Relaxed crystal structures

BaAg(SO4)2 (C2/m), relaxed in r2SCAN:
{"group": "C2/m", "cell": {"a": 8.616, "b": 5.251, "c": 8.009, "beta": 92.42}, "sites": [["Ag", "2a", 0, 0, 0], ["Ba", "2c", 0, 0, 0.5], ["S", "4i", 0.3884, 0, 0.7781], ["O", "4i", 0.2771, 0, 0.906], ["O", "4i", 0.3211, 0, 0.6039], ["O", "8j", 0.008, 0.2697, 0.2083]]}

Cs3Tl(SO4)2 (P-3m1), relaxed in r2SCAN:
{"group": "P-3m1", "cell": {"a": 6.299, "c": 8.139}, "sites": [["Cs", "1a", 0, 0, 0], ["Cs", "2d", "1/3", "2/3", 0.3161], ["Tl", "1b", 0, 0, 0.5], ["S", "2d", "1/3", "2/3", 0.7713], ["O", "2d", "1/3", "2/3", 0.9513], ["O", "6i", 0.2052, 0.7948, 0.7075]]}

Cs3Tl(SO4)2 (Pmn21), relaxed in r2SCAN:
{"group": "Pmn2_1", "cell": {"a": 6.163, "b": 8.175, "c": 11.002}, "sites": [["Cs", "2a", 0, 0.4134, 0.409], ["Cs", "2a", 0, 0.9119, 0.0915], ["Cs", "2a", 0, 0.7445, 0.7013], ["Tl", "2a", 0, 0.243, 0.8222], ["S", "2a", 0, 0.9719, 0.4141], ["S", "2a", 0, 0.4796, 0.0789], ["O", "2a", 0, 0.791, 0.4153], ["O", "2a", 0, 0.298, 0.0794], ["O", "2a", 0, 0.0386, 0.5393], ["O", "2a", 0, 0.5384, 0.9502], ["O", "4b", 0.1971, 0.0315, 0.3495], ["O", "4b", 0.1964, 0.5422, 0.1408]]}

K2Sr(SO4)2 (C2), relaxed in r2SCAN:
{"group": "C2", "cell": {"a": 9.439, "b": 5.451, "c": 7.627, "beta": 114.32}, "sites": [["Sr", "2a", 0, 0.025, 0], ["K", "4c", 0.2013, 0.0102, 0.6039], ["S", "4c", 0.402, 0.0076, 0.2056], ["O", "4c", 0.3314, 0.9935, 0.9935], ["O", "4c", 0.2776, 0.0113, 0.2769], ["O", "4c", 0.4973, 0.2331, 0.2697], ["O", "4c", 0.5022, 0.7893, 0.2839]]}

BaAg(SO4)2 (C2/m), relaxed in r2SCAN:
{"group": "C2/m", "cell": {"a": 10.114, "b": 5.159, "c": 8.274, "beta": 118.83}, "sites": [["Ag", "2a", 0, 0, 0], ["Ba", "2c", 0, 0, 0.5], ["S", "4i", 0.4117, 0, 0.7289], ["O", "4i", 0.2914, 0, 0.7768], ["O", "4i", 0.358, 0, 0.529], ["O", "8j", 0.0106, 0.2655, 0.8073]]}
